Relaxed structures: Si/Ge0.9375Sn0.0625 on Si0.21875Ge0.78125(001)

Each layer is strained to the substrate's lattice, and an alloy is one quasirandom cell.

Bulk Ge0.9375Sn0.0625, strained in its (001) plane (Ge0.9375Sn0.0625), relaxed in r2SCAN+rVV10:
{"group": "C2", "cell": {"a": 11.204, "b": 11.204, "c": 11.58, "beta": 90.0}, "sites": [["Ge", "2a", 0, 0.2521, 0], ["Ge", "2a", 0, 0.75, 0], ["Ge", "2b", 0, 0.2503, 0.5], ["Ge", "2b", 0, 0.7384, 0.5], ["Ge", "4c", 0.0013, 0.4988, 0.7516], ["Ge", "4c", 0.0054, 0.0054, 0.757], ["Ge", "4c", 0.123, 0.375, 0.3729], ["Ge", "4c", 0.1231, 0.3751, 0.8771], ["Ge", "4c", 0.1247, 0.6229, 0.123], ["Ge", "4c", 0.1249, 0.1276, 0.6282], ["Ge", "4c", 0.125, 0.127, 0.1229], ["Ge", "4c", 0.1256, 0.6224, 0.6262], ["Ge", "4c", 0.1272, 0.8749, 0.877], ["Ge", "4c", 0.2442, 0.2459, 0.7589], ["Ge", "4c", 0.2452, 0.5055, 0.4924], ["Ge", "4c", 0.2489, 0.499, 0.9982], ["Ge", "4c", 0.2498, 0.2499, 0.2502], ["Sn", "4c", 0.1267, 0.8754, 0.3733]]}

A superlattice of the two layers (46 Ge, 48 Si and 2 Sn atoms), relaxed in r2SCAN:
96
Lattice="7.9224 0 0 0 7.9224 0 0 0 33.2757" pbc="T T T"
Si 3.964 3.963 0.646
Si 3.967 -0.001 0.654
Si 0 3.973 0.664
Si 7.918 7.912 0.674
Si 1.986 3.966 1.977
Si 5.939 3.966 1.981
Si 1.986 7.919 1.981
Si 5.939 7.918 1.989
Si 1.983 1.982 3.305
Si 5.941 1.983 3.309
Si 1.986 5.941 3.313
Si 5.938 5.94 3.317
Si 0.002 1.981 4.634
Si 3.961 1.982 4.637
Si 0.002 5.941 4.637
Si 3.961 5.941 4.646
Si 0.001 0.001 5.964
Si 3.962 0.002 5.968
Si 0.001 3.961 5.965
Si 3.961 3.96 5.969
Si 1.981 0.001 7.295
Si 5.943 0.001 7.295
Si 1.981 3.96 7.295
Si 5.943 3.96 7.295
Si 1.98 1.981 8.623
Si 5.943 1.981 8.623
Si 1.981 5.941 8.622
Si 5.943 5.941 8.622
Si 0.001 1.981 9.951
Si 3.961 1.981 9.95
Si 0.001 5.941 9.95
Si 3.961 5.941 9.95
Si 0.002 0 11.276
Si 3.96 0 11.277
Si 0.001 3.96 11.28
Si 3.961 3.96 11.281
Si 1.98 0 12.608
Si 5.943 0 12.6
Si 1.98 3.96 12.611
Si 5.943 3.96 12.608
Si 1.98 1.979 13.941
Si 5.942 1.975 13.933
Si 1.979 5.943 13.937
Si 5.944 5.946 13.929
Si 3.965 1.975 15.259
Si 7.918 1.975 15.263
Si 3.965 5.946 15.25
Si 7.918 5.945 15.259
Ge 3.973 3.966 16.616
Ge 7.909 3.962 16.626
Ge 3.962 7.916 16.637
Ge 7.921 7.92 16.646
Ge 1.985 3.966 18.026
Ge 5.936 3.966 18.077
Ge 1.985 7.916 18.078
Ge 5.936 7.916 18.082
Ge 1.993 2.007 19.464
Ge 5.928 1.982 19.503
Ge 1.98 5.912 19.485
Ge 5.939 5.939 19.524
Ge 0.018 2.002 20.883
Ge 3.941 1.999 20.936
Ge 0.017 5.92 20.937
Ge 3.94 5.919 20.942
Ge 0.079 0.027 22.287
Ge 3.872 0 22.329
Ge 0 3.93 22.377
Ge 3.96 3.958 22.417
Ge 1.955 0.025 23.819
Sn 5.956 0.019 23.839
Ge 1.96 3.942 23.833
Ge 5.961 3.932 23.845
Ge 1.897 5.947 25.217
Ge 1.977 1.984 25.312
Ge 6.037 5.847 25.312
Ge 5.936 2.065 25.406
Ge 0.019 2.001 26.79
Ge 3.936 2.006 26.805
Ge 0.03 5.923 26.779
Sn 3.942 5.928 26.785
Ge 0.004 0.002 28.206
Ge 0.031 3.962 28.246
Ge 3.962 0.09 28.295
Ge 3.934 3.882 28.337
Ge 1.962 0.021 29.686
Ge 5.964 0.021 29.682
Ge 1.96 3.943 29.74
Ge 5.964 3.945 29.685
Ge 5.971 1.982 31.136
Ge 5.945 5.945 31.098
Ge 1.98 5.955 31.118
Ge 1.954 1.968 31.158
Ge 3.967 5.947 32.545
Ge 3.968 1.977 32.55
Ge 7.918 1.977 32.601
Ge 7.918 5.948 32.551
